Relaxed structures from a DFT study of an adlayer of acac on Cu(111)

They can include metastable forms and reference structures, such as a clean host or a free molecule. Learned potentials proposed many of the starting structures, and made any amorphous part.

A slab (C25Cu100H35O10), relaxed in rev-vdW-DF2 with the first 50 atoms held:
170
Lattice="12.7551 0 0 -6.3776 11.0463 0 0 0 27.5" pbc="T T F"
Cu 1.275 0.736 6
Cu 3.826 0.736 6
Cu 6.378 0.736 6
Cu 8.929 0.736 6
Cu 11.48 0.736 6
Cu 0 2.946 6
Cu 2.551 2.946 6
Cu 5.102 2.946 6
Cu 7.653 2.946 6
Cu 10.204 2.946 6
Cu -1.276 5.155 6
Cu 1.275 5.155 6
Cu 3.826 5.155 6
Cu 6.378 5.155 6
Cu 8.929 5.155 6
Cu -2.551 7.364 6
Cu 0 7.364 6
Cu 2.551 7.364 6
Cu 5.102 7.364 6
Cu 7.653 7.364 6
Cu -3.827 9.573 6
Cu -1.276 9.573 6
Cu 1.275 9.573 6
Cu 3.826 9.573 6
Cu 6.378 9.573 6
Cu 0 0 8.083
Cu 2.551 0 8.083
Cu 5.102 0 8.083
Cu 7.653 0 8.083
Cu 10.204 0 8.083
Cu -1.276 2.209 8.083
Cu 1.276 2.209 8.083
Cu 3.826 2.209 8.083
Cu 6.378 2.209 8.083
Cu 8.929 2.209 8.083
Cu -2.551 4.418 8.083
Cu 0 4.418 8.083
Cu 2.551 4.418 8.083
Cu 5.102 4.418 8.083
Cu 7.653 4.418 8.083
Cu -3.827 6.628 8.083
Cu -1.276 6.628 8.083
Cu 1.275 6.628 8.083
Cu 3.826 6.628 8.083
Cu 6.378 6.628 8.083
Cu -5.102 8.837 8.083
Cu -2.551 8.837 8.083
Cu 0 8.837 8.083
Cu 2.551 8.837 8.083
Cu 5.102 8.837 8.083
Cu 2.546 1.451 10.133
Cu 7.636 1.477 10.132
Cu 1.267 3.693 10.123
Cu -2.552 5.888 10.145
Cu -3.822 8.097 10.142
Cu 3.826 8.1 10.121
Cu -2.563 10.306 10.137
Cu -0.008 10.332 10.138
Cu 2.547 10.308 10.105
Cu 0.004 1.484 10.155
Cu 5.091 1.473 10.174
Cu 10.202 1.504 10.155
Cu -1.295 3.692 10.179
Cu 3.837 3.714 10.183
Cu 6.369 3.698 10.165
Cu 8.929 3.678 10.175
Cu -0.014 5.901 10.177
Cu 2.569 5.882 10.183
Cu 5.091 5.88 10.235
Cu 7.628 5.88 10.157
Cu -1.27 8.079 10.174
Cu 1.258 8.086 10.161
Cu 6.35 8.121 10.175
Cu -5.116 10.297 10.167
Cu 5.124 10.308 10.156
Cu 8.936 0.705 12.143
Cu 2.546 2.913 12.114
Cu 2.51 7.438 12.148
Cu 7.622 7.39 12.144
Cu 3.811 9.622 12.135
Cu 3.845 0.73 12.203
Cu 6.385 0.675 12.245
Cu 11.455 0.733 12.18
Cu 1.221 0.753 12.188
Cu -0.008 2.883 12.187
Cu 5.064 2.942 12.192
Cu 7.679 2.932 12.157
Cu 8.871 5.137 12.163
Cu -1.302 5.167 12.2
Cu 1.314 5.183 12.157
Cu -2.559 7.415 12.215
Cu 5.128 7.424 12.206
Cu -3.831 9.52 12.185
Cu -1.256 9.571 12.165
Cu 1.273 9.604 12.168
Cu 10.181 2.914 12.325
Cu 6.38 5.146 12.315
Cu 0.006 7.39 12.332
Cu 3.802 5.076 12.437
Cu 6.37 9.599 12.371
O 2.565 0.009 13.747
O 0.17 4.306 13.664
O -2.754 5.946 13.711
O 3.716 6.912 13.714
O 6.531 2.197 13.763
O 10.126 3.071 14.402
O 6.508 5.155 14.35
O 0.103 7.115 14.413
O 3.552 4.218 14.512
O 6.349 9.787 14.485
H 2.195 8.851 14.821
H 1.49 2.367 14.916
H 3.927 9.251 14.893
H 8.503 0.768 15.035
H -0.254 2.094 14.985
C 6.93 2.187 15.006
C 0.346 4.146 14.952
C -2.946 6.045 15
C 3.465 7.163 14.973
H -4.11 7.822 14.986
H -1.55 10.745 15.037
C -3.648 10.975 15.037
H 6.9 0.035 15.138
H 4.295 1.378 15.187
H -2.375 8.094 15.173
C 3.15 8.588 15.31
C 0.556 2.728 15.381
C 4.079 0.35 15.525
C 7.502 0.885 15.493
C 10.061 3.59 15.549
C 6.696 4.671 15.499
C -3.204 7.437 15.487
C 0.19 6.587 15.554
C 6.843 10.008 15.627
C 3.493 4.754 15.652
C 6.904 3.299 15.836
C 0.349 5.2 15.846
C 9.846 4.964 15.862
C 3.435 6.157 15.921
C -4.62 10.528 15.921
H 6.973 6.653 16.285
H 10.398 1.637 16.408
H 0.076 8.559 16.428
H 3.057 8.754 16.392
H 0.625 2.61 16.471
H 4.186 0.283 16.616
H 7.607 0.848 16.587
H 2.92 2.922 16.64
H -3.338 7.498 16.576
C 10.245 2.669 16.746
C 6.71 5.655 16.656
H 5.594 8.645 16.735
C 0.105 7.512 16.758
C 5.97 9.674 16.825
H 5.093 10.341 16.829
H 7.175 3.116 16.877
C 3.494 3.83 16.856
H 0.46 4.942 16.902
H 9.751 5.196 16.925
H 4.533 3.517 17.048
H 3.268 6.454 16.957
H -4.35 10.567 16.977
H 5.7 5.718 17.089
H -1.639 2.99 17.339
H -0.807 7.29 17.336
H 9.368 2.712 17.409
H 7.405 5.35 17.45
H 0.962 7.36 17.432
H 3.101 4.317 17.76
H 6.502 9.787 17.778

A slab (C25Cu100H35O10), relaxed in rev-vdW-DF2 with the first 50 atoms held:
170
Lattice="12.7551 0 0 -6.3776 11.0463 0 0 0 27.5" pbc="T T F"
Cu 1.275 0.736 6
Cu 3.826 0.736 6
Cu 6.378 0.736 6
Cu 8.929 0.736 6
Cu 11.48 0.736 6
Cu 0 2.946 6
Cu 2.551 2.946 6
Cu 5.102 2.946 6
Cu 7.653 2.946 6
Cu 10.204 2.946 6
Cu -1.276 5.155 6
Cu 1.275 5.155 6
Cu 3.826 5.155 6
Cu 6.378 5.155 6
Cu 8.929 5.155 6
Cu -2.551 7.364 6
Cu 0 7.364 6
Cu 2.551 7.364 6
Cu 5.102 7.364 6
Cu 7.653 7.364 6
Cu -3.827 9.573 6
Cu -1.276 9.573 6
Cu 1.275 9.573 6
Cu 3.826 9.573 6
Cu 6.378 9.573 6
Cu 0 0 8.083
Cu 2.551 0 8.083
Cu 5.102 0 8.083
Cu 7.653 0 8.083
Cu 10.204 0 8.083
Cu -1.276 2.209 8.083
Cu 1.276 2.209 8.083
Cu 3.826 2.209 8.083
Cu 6.378 2.209 8.083
Cu 8.929 2.209 8.083
Cu -2.551 4.418 8.083
Cu 0 4.418 8.083
Cu 2.551 4.418 8.083
Cu 5.102 4.418 8.083
Cu 7.653 4.418 8.083
Cu -3.827 6.628 8.083
Cu -1.276 6.628 8.083
Cu 1.275 6.628 8.083
Cu 3.826 6.628 8.083
Cu 6.378 6.628 8.083
Cu -5.102 8.837 8.083
Cu -2.551 8.837 8.083
Cu 0 8.837 8.083
Cu 2.551 8.837 8.083
Cu 5.102 8.837 8.083
Cu 2.546 1.453 10.131
Cu 7.636 1.478 10.132
Cu 1.267 3.695 10.123
Cu -2.551 5.889 10.144
Cu -3.821 8.098 10.142
Cu 3.827 8.101 10.121
Cu -2.563 10.309 10.138
Cu -0.009 10.334 10.137
Cu 2.547 10.309 10.105
Cu 0.005 1.487 10.156
Cu 5.091 1.476 10.175
Cu 10.203 1.505 10.155
Cu -1.294 3.693 10.179
Cu 3.838 3.716 10.182
Cu 6.37 3.699 10.165
Cu 8.93 3.678 10.175
Cu -0.013 5.902 10.178
Cu 2.571 5.884 10.185
Cu 5.092 5.88 10.238
Cu 7.629 5.88 10.156
Cu -1.269 8.081 10.174
Cu 1.259 8.087 10.16
Cu 6.351 8.121 10.174
Cu -5.116 10.298 10.167
Cu 5.126 10.309 10.156
Cu 8.937 0.708 12.143
Cu 2.549 2.919 12.113
Cu 2.51 7.439 12.147
Cu 7.625 7.389 12.141
Cu 3.812 9.627 12.132
Cu 3.845 0.735 12.203
Cu 6.383 0.679 12.245
Cu 11.458 0.735 12.181
Cu 1.222 0.758 12.186
Cu -0.005 2.888 12.191
Cu 5.063 2.948 12.194
Cu 7.68 2.933 12.158
Cu 8.873 5.137 12.163
Cu -1.299 5.168 12.2
Cu 1.32 5.186 12.159
Cu -2.557 7.416 12.213
Cu 5.13 7.421 12.207
Cu -3.829 9.52 12.187
Cu -1.256 9.575 12.166
Cu 1.273 9.608 12.164
Cu 10.183 2.915 12.324
Cu 6.381 5.148 12.319
Cu 0.008 7.393 12.331
Cu 6.372 9.601 12.367
Cu 3.803 5.086 12.451
O 2.559 0.004 13.741
O 0.174 4.322 13.668
O -2.746 5.947 13.708
O 3.719 7.015 13.728
O 6.529 2.204 13.764
O 10.135 3.073 14.399
O 6.539 5.167 14.352
O 0.109 7.142 14.41
O 3.572 4.329 14.536
O 6.384 9.695 14.473
H 2.164 8.943 14.811
H 1.534 2.41 14.931
H 3.89 9.373 14.884
H 8.492 0.764 15.04
H -0.207 2.11 14.989
C 6.929 2.192 15.007
C 0.365 4.172 14.956
C -2.927 6.047 14.998
C 3.462 7.278 14.981
H -4.082 7.83 14.989
C -3.678 11.024 15.036
H 6.885 0.04 15.136
H -1.57 10.932 15.094
H 4.164 1.532 15.157
H -2.345 8.095 15.164
C 3.123 8.701 15.305
C 0.591 2.757 15.389
C 4.007 0.506 15.535
C 7.49 0.886 15.495
C 10.077 3.592 15.546
C 6.721 4.679 15.5
C -3.174 7.441 15.486
C 0.205 6.615 15.552
C 6.865 9.934 15.616
C 3.515 4.874 15.672
C 6.913 3.305 15.837
C 0.373 5.229 15.845
C 9.867 4.966 15.861
C 3.446 6.277 15.936
C -4.635 10.536 15.916
H 7.08 6.642 16.298
H 10.419 1.637 16.399
H 0.071 8.586 16.424
H 3.023 8.875 16.385
H 0.653 2.642 16.479
H 4.091 0.493 16.63
H 7.59 0.847 16.588
H -3.3 7.505 16.575
H 5.574 8.546 16.643
C 10.262 2.667 16.741
H 2.865 3.097 16.709
C 6.744 5.662 16.656
C 0.118 7.541 16.755
C 6.015 9.537 16.812
H 7.182 3.118 16.878
C 3.525 3.955 16.88
H 0.494 4.975 16.901
H -2.977 5.198 16.925
H 5.184 10.255 16.916
H 4.545 3.556 17.002
H 5.72 5.788 17.041
H 3.28 6.578 16.971
H -4.382 10.607 16.974
H -1.625 2.99 17.337
H -0.784 7.307 17.343
H 9.383 2.705 17.402
H 0.984 7.402 17.42
H 7.383 5.32 17.482
H 6.586 9.534 17.749
H 3.232 4.471 17.806

A slab (C30Cu100H42O12), relaxed in rev-vdW-DF2 with the first 50 atoms held:
184
Lattice="12.7551 0 0 -6.3776 11.0463 0 0 0 27.5" pbc="T T F"
Cu 1.275 0.736 6
Cu 3.826 0.736 6
Cu 6.378 0.736 6
Cu 8.929 0.736 6
Cu 11.48 0.736 6
Cu 0 2.946 6
Cu 2.551 2.946 6
Cu 5.102 2.946 6
Cu 7.653 2.946 6
Cu 10.204 2.946 6
Cu -1.276 5.155 6
Cu 1.275 5.155 6
Cu 3.826 5.155 6
Cu 6.378 5.155 6
Cu 8.929 5.155 6
Cu -2.551 7.364 6
Cu 0 7.364 6
Cu 2.551 7.364 6
Cu 5.102 7.364 6
Cu 7.653 7.364 6
Cu -3.827 9.573 6
Cu -1.276 9.573 6
Cu 1.275 9.573 6
Cu 3.826 9.573 6
Cu 6.378 9.573 6
Cu 0 0 8.083
Cu 2.551 0 8.083
Cu 5.102 0 8.083
Cu 7.653 0 8.083
Cu 10.204 0 8.083
Cu -1.276 2.209 8.083
Cu 1.276 2.209 8.083
Cu 3.826 2.209 8.083
Cu 6.378 2.209 8.083
Cu 8.929 2.209 8.083
Cu -2.551 4.418 8.083
Cu 0 4.418 8.083
Cu 2.551 4.418 8.083
Cu 5.102 4.418 8.083
Cu 7.653 4.418 8.083
Cu -3.827 6.628 8.083
Cu -1.276 6.628 8.083
Cu 1.275 6.628 8.083
Cu 3.826 6.628 8.083
Cu 6.378 6.628 8.083
Cu -5.102 8.837 8.083
Cu -2.551 8.837 8.083
Cu 0 8.837 8.083
Cu 2.551 8.837 8.083
Cu 5.102 8.837 8.083
Cu 7.643 1.473 10.149
Cu 10.183 1.466 10.148
Cu -1.292 3.688 10.145
Cu 2.537 5.878 10.144
Cu -3.814 8.099 10.136
Cu 3.816 8.089 10.114
Cu 6.38 8.134 10.139
Cu -0.013 10.29 10.143
Cu 2.538 10.314 10.125
Cu 5.127 10.31 10.139
Cu 0.004 1.49 10.151
Cu 2.542 1.486 10.18
Cu 5.085 1.476 10.156
Cu 1.287 3.686 10.188
Cu 3.819 3.676 10.178
Cu 6.371 3.705 10.184
Cu 8.909 3.688 10.168
Cu -2.547 5.875 10.161
Cu -0.008 5.873 10.173
Cu 5.116 5.88 10.168
Cu 7.639 5.876 10.176
Cu -1.291 8.1 10.188
Cu 1.272 8.093 10.155
Cu -5.103 10.316 10.164
Cu -2.538 10.302 10.177
Cu 6.331 0.719 12.134
Cu 5.12 7.424 12.135
Cu 7.626 7.407 12.121
Cu 3.862 9.575 12.117
Cu 3.837 0.735 12.204
Cu 8.969 0.73 12.217
Cu 11.451 0.729 12.16
Cu 1.197 0.773 12.19
Cu -0.034 2.908 12.183
Cu 5.075 2.908 12.208
Cu 7.669 2.897 12.206
Cu 10.173 2.915 12.19
Cu 3.866 5.124 12.164
Cu 8.893 5.098 12.216
Cu -1.296 5.151 12.237
Cu 1.272 5.171 12.234
Cu 0.001 7.344 12.198
Cu -2.559 7.371 12.214
Cu 2.575 7.42 12.174
Cu -3.836 9.514 12.175
Cu 1.282 9.509 12.165
Cu 2.559 2.97 12.325
Cu -1.24 9.542 12.316
Cu 6.371 5.228 12.379
Cu 6.361 9.603 12.361
O 2.447 0.016 13.688
O 2.849 6.085 13.669
O 1.527 10.827 13.736
O 6.426 3.488 13.771
O -0.167 4.153 13.78
O -2.995 6.113 13.778
O 6.179 6.239 14.308
O -0.881 9.303 14.388
O 2.628 3.35 14.526
H 11.495 1.891 14.564
H 8.069 8.013 14.631
O 6.246 9.904 14.66
H 4.715 0.184 14.803
H 0.502 1.765 14.779
H 4.181 8.125 14.784
H -2.986 8.52 14.791
O 9.559 3.437 14.923
C 3.097 6.293 14.937
C 2.632 0.117 14.982
H 6.365 1.273 14.982
H 3.944 1.756 15.003
C -0.263 3.72 15.015
C -3.338 6.43 15.004
H 2.412 8.266 14.987
C 1.795 10.588 14.991
H 3.924 10.554 14.958
C 6.419 3.393 15.075
H 9.597 1.113 15.199
C -0.41 2.245 15.169
O 0.215 6.675 15.201
C -3.753 7.846 15.201
C 3.304 7.713 15.315
C 3.936 0.716 15.357
C 9.487 0.05 15.473
C 6.173 5.825 15.505
C -0.36 9.389 15.539
C 6.727 2.058 15.649
C 2.793 3.913 15.644
H 7.82 1.971 15.699
C 6.774 10.256 15.747
C 0.917 9.937 15.844
C 6.225 4.471 15.91
C 3.108 5.279 15.867
C -4.67 10.783 15.935
C 9.54 4.111 15.976
C -0.152 4.514 16.135
C 9.412 5.534 16.053
H -0.555 1.95 16.217
C 0.177 5.907 16.178
H 6.076 7.846 16.18
H -3.936 8.093 16.253
H 4.146 0.684 16.432
H 3.426 7.853 16.398
C 6.157 6.849 16.612
H -1.515 7.922 16.607
H 3.224 10.979 16.559
H 6.316 1.923 16.659
C -1.201 8.965 16.727
H 2.078 2.191 16.754
H -2.112 9.576 16.761
C 2.684 3.087 16.919
H 3.28 5.572 16.903
H 5.031 9.603 16.875
H 1.237 9.861 16.885
H 6.219 4.277 16.985
H 9.232 5.952 17.047
C 5.965 10.146 17.036
H -4.374 10.951 16.973
H -0.212 3.996 17.094
H 10.009 2.393 17.212
H 3.694 2.78 17.238
H 7.084 6.772 17.2
C 9.557 3.386 17.32
H 5.319 6.664 17.3
H 12.105 0.109 17.411
H 1.043 7.385 17.51
C 0.52 6.425 17.578
H 8.522 3.255 17.678
H 2.25 3.683 17.733
H -0.663 9.082 17.676
H 6.554 9.643 17.819
H 10.101 3.963 18.081
H 1.143 5.702 18.124
H -0.404 6.563 18.163

A slab (C30Cu100H42O12), relaxed in rev-vdW-DF2 with the first 50 atoms held:
184
Lattice="12.7551 0 0 -6.3776 11.0463 0 0 0 27.5" pbc="T T F"
Cu 1.275 0.736 6
Cu 3.826 0.736 6
Cu 6.378 0.736 6
Cu 8.929 0.736 6
Cu 11.48 0.736 6
Cu 0 2.946 6
Cu 2.551 2.946 6
Cu 5.102 2.946 6
Cu 7.653 2.946 6
Cu 10.204 2.946 6
Cu -1.276 5.155 6
Cu 1.275 5.155 6
Cu 3.826 5.155 6
Cu 6.378 5.155 6
Cu 8.929 5.155 6
Cu -2.551 7.364 6
Cu 0 7.364 6
Cu 2.551 7.364 6
Cu 5.102 7.364 6
Cu 7.653 7.364 6
Cu -3.827 9.573 6
Cu -1.276 9.573 6
Cu 1.275 9.573 6
Cu 3.826 9.573 6
Cu 6.378 9.573 6
Cu 0 0 8.083
Cu 2.551 0 8.083
Cu 5.102 0 8.083
Cu 7.653 0 8.083
Cu 10.204 0 8.083
Cu -1.276 2.209 8.083
Cu 1.276 2.209 8.083
Cu 3.826 2.209 8.083
Cu 6.378 2.209 8.083
Cu 8.929 2.209 8.083
Cu -2.551 4.418 8.083
Cu 0 4.418 8.083
Cu 2.551 4.418 8.083
Cu 5.102 4.418 8.083
Cu 7.653 4.418 8.083
Cu -3.827 6.628 8.083
Cu -1.276 6.628 8.083
Cu 1.275 6.628 8.083
Cu 3.826 6.628 8.083
Cu 6.378 6.628 8.083
Cu -5.102 8.837 8.083
Cu -2.551 8.837 8.083
Cu 0 8.837 8.083
Cu 2.551 8.837 8.083
Cu 5.102 8.837 8.083
Cu -0.006 1.48 10.119
Cu 2.546 1.492 10.148
Cu 5.111 1.476 10.128
Cu 7.641 1.473 10.145
Cu 2.533 5.878 10.145
Cu -3.807 8.086 10.135
Cu 3.807 8.089 10.12
Cu -2.527 10.29 10.15
Cu 2.542 10.305 10.115
Cu 10.192 1.482 10.17
Cu -1.3 3.683 10.163
Cu 1.279 3.685 10.179
Cu 3.812 3.678 10.164
Cu 6.37 3.721 10.168
Cu 8.921 3.686 10.166
Cu -2.539 5.892 10.152
Cu -0.005 5.892 10.195
Cu 5.11 5.89 10.166
Cu 7.634 5.896 10.174
Cu 1.257 8.074 10.195
Cu 6.38 8.139 10.154
Cu -5.117 10.293 10.151
Cu -0.011 10.293 10.153
Cu 5.131 10.297 10.151
Cu -1.26 8.1 10.267
Cu 1.276 0.719 12.129
Cu 3.807 0.715 12.136
Cu 5.118 7.444 12.138
Cu -3.827 9.58 12.145
Cu 3.863 9.574 12.122
Cu 6.312 0.724 12.162
Cu 8.971 0.725 12.157
Cu 11.48 0.705 12.156
Cu -0.021 2.816 12.155
Cu 5.056 2.878 12.159
Cu 7.641 2.923 12.166
Cu 1.292 5.142 12.214
Cu 3.868 5.121 12.153
Cu 8.883 5.129 12.163
Cu -1.31 5.152 12.194
Cu 2.587 7.412 12.2
Cu 7.636 7.457 12.154
Cu 1.271 9.504 12.165
Cu 2.561 2.913 12.332
Cu 10.15 2.921 12.289
Cu -2.581 7.411 12.251
Cu 6.384 5.271 12.356
Cu -0.011 7.337 12.394
Cu -1.276 9.582 12.396
Cu 6.39 9.625 12.585
O -0.127 4.134 13.636
O 1.408 10.995 13.638
O 6.213 3.58 13.678
O -2.914 6.004 13.746
O 2.832 6.02 13.674
H 1.938 0.592 14.29
O 6.486 6.296 14.271
H -3.837 9.959 14.294
O 9.519 3.155 14.376
O 2.694 3.226 14.464
O 0.053 6.899 14.51
H 3.831 10.233 14.509
O 6.285 9.79 14.633
O -1.136 9.96 14.572
H -1.086 1.943 14.745
H 9.883 0.881 14.886
C -0.247 3.902 14.925
H 4.158 8.003 14.908
C -4.293 10.742 14.93
C 1.786 10.705 14.868
H 6.409 1.396 15.031
H 4.695 1.81 15.04
C 6.024 3.466 14.972
C -3.199 6.114 15.015
C 3.027 6.198 14.962
H 2.397 8.208 15.014
H 0.642 1.991 15.107
H -4.215 7.957 15.118
H -2.446 8.105 15.136
C 3.227 10.897 15.158
C -0.321 2.468 15.336
C 5.679 2.102 15.443
C 3.243 7.606 15.384
C 9.289 3.66 15.518
C 6.317 5.89 15.461
C -3.289 7.512 15.522
C -5.614 10.268 15.471
C 2.813 3.773 15.597
C -0.013 6.306 15.622
C -0.524 10.1 15.664
H -3.562 10.999 15.703
C 6.116 4.532 15.834
C 9.31 5.038 15.848
C 0.882 10.307 15.834
C -0.228 4.915 15.851
C 3.014 5.156 15.864
H 6.227 7.918 16.168
H 3.506 10.666 16.192
H 8.267 1.946 16.356
H -0.529 2.343 16.407
H 5.673 2.031 16.538
H 3.345 7.739 16.468
H 2.696 1.836 16.564
C 6.306 6.904 16.568
H -3.333 7.562 16.618
C 8.991 2.711 16.664
H 0.7 8.038 16.69
C 2.721 2.896 16.835
H 1.277 10.224 16.848
H 5.955 4.332 16.895
H -0.317 4.615 16.897
H 9.097 5.283 16.889
H 3.152 5.426 16.913
C 0.149 7.116 16.892
H -2.216 9.467 16.879
C -1.34 10.12 16.948
C -5.777 10.409 16.859
H 9.913 2.179 16.95
H 4.67 0.101 17.107
H 7.229 6.813 17.163
H 5.466 6.723 17.256
H -0.847 7.377 17.285
H 1.799 3.138 17.388
O 4.813 9.527 17.372
H -4.92 10.854 17.368
H 3.565 3.09 17.514
H 8.606 3.24 17.545
H 0.667 6.536 17.669
C 5.87 10.091 17.715
H -0.736 9.85 17.824
C 6.017 10.491 19.183
H 11.635 0.208 19.417
H -5.747 10.889 19.438
H 5.798 9.619 19.816

A slab (C30Cu100H42O12), relaxed in rev-vdW-DF2 with the first 50 atoms held:
184
Lattice="12.7551 0 0 -6.3776 11.0463 0 0 0 27.5" pbc="T T F"
Cu 1.275 0.736 6
Cu 3.826 0.736 6
Cu 6.378 0.736 6
Cu 8.929 0.736 6
Cu 11.48 0.736 6
Cu 0 2.946 6
Cu 2.551 2.946 6
Cu 5.102 2.946 6
Cu 7.653 2.946 6
Cu 10.204 2.946 6
Cu -1.276 5.155 6
Cu 1.275 5.155 6
Cu 3.826 5.155 6
Cu 6.378 5.155 6
Cu 8.929 5.155 6
Cu -2.551 7.364 6
Cu 0 7.364 6
Cu 2.551 7.364 6
Cu 5.102 7.364 6
Cu 7.653 7.364 6
Cu -3.827 9.573 6
Cu -1.276 9.573 6
Cu 1.275 9.573 6
Cu 3.826 9.573 6
Cu 6.378 9.573 6
Cu 0 0 8.083
Cu 2.551 0 8.083
Cu 5.102 0 8.083
Cu 7.653 0 8.083
Cu 10.204 0 8.083
Cu -1.276 2.209 8.083
Cu 1.276 2.209 8.083
Cu 3.826 2.209 8.083
Cu 6.378 2.209 8.083
Cu 8.929 2.209 8.083
Cu -2.551 4.418 8.083
Cu 0 4.418 8.083
Cu 2.551 4.418 8.083
Cu 5.102 4.418 8.083
Cu 7.653 4.418 8.083
Cu -3.827 6.628 8.083
Cu -1.276 6.628 8.083
Cu 1.275 6.628 8.083
Cu 3.826 6.628 8.083
Cu 6.378 6.628 8.083
Cu -5.102 8.837 8.083
Cu -2.551 8.837 8.083
Cu 0 8.837 8.083
Cu 2.551 8.837 8.083
Cu 5.102 8.837 8.083
Cu 7.644 1.473 10.149
Cu 10.183 1.465 10.148
Cu -1.292 3.688 10.145
Cu 2.537 5.878 10.145
Cu -3.814 8.099 10.136
Cu 3.816 8.089 10.114
Cu 6.38 8.133 10.138
Cu -0.013 10.29 10.144
Cu 2.538 10.314 10.126
Cu 5.127 10.31 10.137
Cu 0.004 1.489 10.151
Cu 2.543 1.486 10.18
Cu 5.085 1.476 10.156
Cu 1.287 3.686 10.187
Cu 3.82 3.676 10.177
Cu 6.372 3.705 10.184
Cu 8.909 3.688 10.168
Cu -2.547 5.875 10.161
Cu -0.007 5.873 10.174
Cu 5.116 5.881 10.168
Cu 7.639 5.876 10.176
Cu -1.29 8.1 10.189
Cu 1.273 8.094 10.156
Cu -5.102 10.316 10.163
Cu -2.537 10.302 10.177
Cu 6.332 0.719 12.134
Cu 5.121 7.423 12.136
Cu 7.627 7.407 12.121
Cu 3.863 9.575 12.117
Cu 3.837 0.735 12.204
Cu 8.97 0.731 12.219
Cu 11.452 0.728 12.161
Cu 1.198 0.771 12.191
Cu -0.033 2.906 12.181
Cu 5.076 2.908 12.208
Cu 7.671 2.896 12.207
Cu 10.174 2.915 12.189
Cu 3.866 5.123 12.165
Cu 8.895 5.098 12.216
Cu -1.296 5.151 12.236
Cu 1.273 5.171 12.235
Cu 0.002 7.345 12.199
Cu -2.557 7.372 12.215
Cu 2.575 7.42 12.173
Cu -3.835 9.515 12.176
Cu 1.283 9.511 12.167
Cu 2.56 2.969 12.321
Cu -1.239 9.542 12.316
Cu 6.372 5.224 12.374
Cu 6.363 9.602 12.351
O 2.451 0.019 13.691
O 2.856 6.091 13.669
O 1.532 10.832 13.739
O 6.431 3.486 13.774
O -0.161 4.154 13.775
O -2.994 6.115 13.78
O 6.18 6.242 14.29
O -0.875 9.314 14.39
O 2.636 3.364 14.531
H 11.507 1.893 14.566
H 8.076 8.022 14.626
O 6.253 9.912 14.674
H 4.722 0.2 14.792
H 0.514 1.77 14.783
H 4.173 8.144 14.774
H -2.978 8.525 14.786
O 9.569 3.445 14.935
C 3.102 6.304 14.936
C 2.64 0.125 14.984
H 6.375 1.28 15.004
H 3.945 1.769 14.998
C -0.255 3.724 15.012
C -3.335 6.436 15.005
H 2.404 8.272 14.981
C 1.799 10.597 14.995
H 3.93 10.565 14.964
C 6.427 3.402 15.079
H 9.601 1.124 15.201
C -0.399 2.25 15.171
O 0.213 6.682 15.187
C -3.747 7.853 15.198
C 3.301 7.727 15.31
C 3.944 0.729 15.351
C 9.492 0.061 15.477
C 6.175 5.837 15.491
C -0.357 9.402 15.542
C 2.802 3.926 15.649
H 7.829 1.985 15.715
C 6.736 2.071 15.664
C 0.92 9.949 15.849
C 6.785 10.265 15.758
C 6.232 4.487 15.905
C 3.114 5.294 15.87
C -4.658 10.793 15.941
C 9.548 4.121 15.986
C -0.144 4.522 16.128
C 9.418 5.545 16.058
H 6.06 7.862 16.148
H -0.545 1.958 16.219
C 0.181 5.917 16.166
H -3.928 8.104 16.249
H 4.16 0.696 16.425
H 3.424 7.872 16.392
C 6.155 6.87 16.588
H -1.513 7.936 16.609
H 3.229 10.993 16.564
H 6.324 1.945 16.675
C -1.2 8.979 16.728
H 2.091 2.205 16.762
H -2.112 9.59 16.759
C 2.699 3.101 16.924
H 3.286 5.59 16.905
H 5.04 9.625 16.891
H 1.238 9.875 16.89
H 6.228 4.301 16.982
H 9.238 5.966 17.05
H -4.358 10.965 16.978
H -0.2 4.008 17.089
C 5.982 10.155 17.052
H 10.015 2.407 17.227
H 3.71 2.793 17.239
H 7.088 6.809 17.169
C 9.567 3.402 17.333
H 5.325 6.681 17.285
H 12.137 0.118 17.437
H 1.043 7.403 17.493
C 0.523 6.44 17.564
H 8.533 3.276 17.695
H 2.269 3.697 17.74
H -0.665 9.098 17.678
H 6.568 9.637 17.826
H 10.116 3.98 18.09
H 1.149 5.721 18.111
H -0.401 6.576 18.15
